Relaxed surfaces of AuSn2Se4 (R-3m)

Miller indices refer to the conventional cell with roughly a = 3.9 Å, c = 37.7 Å. A slab's termination, or an adsorbate's site, needn't be the most stable one. Unless it was free, the lattice is the bulk crystal's, which may come from another functional.

A (0001) slab (1 Au, 4 Se and 2 Sn atoms), relaxed in RPBE:
7
Lattice="3.9388 0 0 -1.9694 3.4111 0 0 0 24.0105" pbc="T T F"
Se 0 0 7.011
Sn 0 2.274 8.569
Se 1.969 1.137 10.414
Au 0 0 12.005
Se 0 2.274 13.596
Sn 1.969 1.137 15.441
Se 0 0 16.999

A (0001) slab with O added as an adsorbate (3 Au, 1 O, 12 Se and 6 Sn atoms), relaxed in RPBE with the first 12 atoms held:
22
Lattice="0 6.8222 0 -5.9082 3.4111 0 0 0 24.0105" pbc="T T F"
Se 0 0 5.761
Se -1.969 3.411 5.761
Se -3.939 6.822 5.761
Sn -3.939 2.274 7.319
Sn 0 2.274 7.319
Sn -1.969 5.685 7.319
Se -1.969 1.137 9.164
Se -3.939 4.548 9.164
Se 0 4.548 9.164
Au 0 0 10.755
Au -1.969 3.411 10.755
Au -3.939 6.822 10.755
Se -0.021 2.286 12.328
Se -3.926 2.345 12.422
Se -2.024 5.639 12.422
Sn -1.975 7.892 14.162
Sn -5.853 7.998 14.162
Sn -4.091 4.636 14.263
Se -0.121 6.773 15.768
Se -3.957 6.951 15.768
Se -1.483 3.131 15.972
O -3.017 4.016 15.978

A (0001) slab with O added as an adsorbate (3 Au, 1 O, 12 Se and 6 Sn atoms), relaxed in RPBE with the first 12 atoms held:
22
Lattice="0 6.8222 0 -5.9082 3.4111 0 0 0 24.0105" pbc="T T F"
Se 0 0 5.761
Se -1.969 3.411 5.761
Se -3.939 6.822 5.761
Sn -3.939 2.274 7.319
Sn 0 2.274 7.319
Sn -1.969 5.685 7.319
Se -1.969 1.137 9.164
Se -3.939 4.548 9.164
Se 0 4.548 9.164
Au 0 0 10.755
Au -1.969 3.411 10.755
Au -3.939 6.822 10.755
Se -3.945 2.278 11.908
Se -1.709 5.281 12.863
Se -5.427 5.662 12.863
O -4.038 2.332 13.744
Sn -1.719 0.993 14.702
Sn -3.756 4.455 14.757
Sn -5.736 7.847 14.757
Se -5.66 3.268 16.326
Se -1.794 3.327 16.282
Se -3.779 6.712 16.282

A (0001) slab (3 Au, 12 Se and 6 Sn atoms), relaxed in RPBE with the first 12 atoms held:
21
Lattice="0 6.8222 0 -5.9082 3.4111 0 0 0 24.0105" pbc="T T F"
Se 0 0 5.761
Se -1.969 3.411 5.761
Se -3.939 6.822 5.761
Sn -3.939 2.274 7.319
Sn 0 2.274 7.319
Sn -1.969 5.685 7.319
Se -1.969 1.137 9.164
Se -3.939 4.548 9.164
Se 0 4.548 9.164
Au 0 0 10.755
Au -1.969 3.411 10.755
Au -3.939 6.822 10.755
Se -3.937 2.273 12.361
Se -5.906 5.684 12.361
Se -1.968 5.684 12.361
Sn -1.969 1.136 14.203
Sn -3.937 4.547 14.203
Sn -5.907 7.959 14.203
Se -5.906 3.41 15.762
Se -1.967 3.41 15.761
Se -3.937 6.821 15.762

A (0001) slab with O2H added as an adsorbate (3 Au, 1 H, 2 O, 12 Se and 6 Sn atoms), relaxed in RPBE with the first 12 atoms held:
24
Lattice="0 6.8222 0 -5.9082 3.4111 0 0 0 24.0105" pbc="T T F"
Se 0 0 5.761
Se -1.969 3.411 5.761
Se -3.939 6.822 5.761
Sn -3.939 2.274 7.319
Sn 0 2.274 7.319
Sn -1.969 5.685 7.319
Se -1.969 1.137 9.164
Se -3.939 4.548 9.164
Se 0 4.548 9.164
Au 0 0 10.755
Au -1.969 3.411 10.755
Au -3.939 6.822 10.755
Se -3.913 2.357 12.313
Se -1.996 5.764 12.338
Se 0 2.367 12.428
Sn -2.009 1.163 14.204
Sn -0.007 4.506 14.249
Sn -3.908 4.574 14.21
Se -1.999 3.408 15.796
Se -3.907 6.812 15.801
Se -5.899 3.468 15.86
O -0.309 1.252 17.561
H -4.655 4.763 18.623
O -5.464 4.212 18.678

A (0001) slab with O2H added as an adsorbate (3 Au, 1 H, 2 O, 12 Se and 6 Sn atoms), relaxed in RPBE with the first 12 atoms held:
24
Lattice="0 6.8222 0 -5.9082 3.4111 0 0 0 24.0105" pbc="T T F"
Se 0 0 5.761
Se -1.969 3.411 5.761
Se -3.939 6.822 5.761
Sn -3.939 2.274 7.319
Sn 0 2.274 7.319
Sn -1.969 5.685 7.319
Se -1.969 1.137 9.164
Se -3.939 4.548 9.164
Se 0 4.548 9.164
Au 0 0 10.755
Au -1.969 3.411 10.755
Au -3.939 6.822 10.755
Se -0.026 2.293 12.307
Se -1.932 5.705 12.314
Se -3.933 9.062 12.313
Sn -1.964 1.141 14.027
Sn -5.906 7.958 14.027
Se -1.713 3.272 15.915
Se -0.248 6.671 15.915
Se -3.923 7.104 15.91
Sn -3.943 4.539 16.327
O -4.093 4.449 18.38
O -2.889 5.105 18.93
H -3.292 5.911 19.308
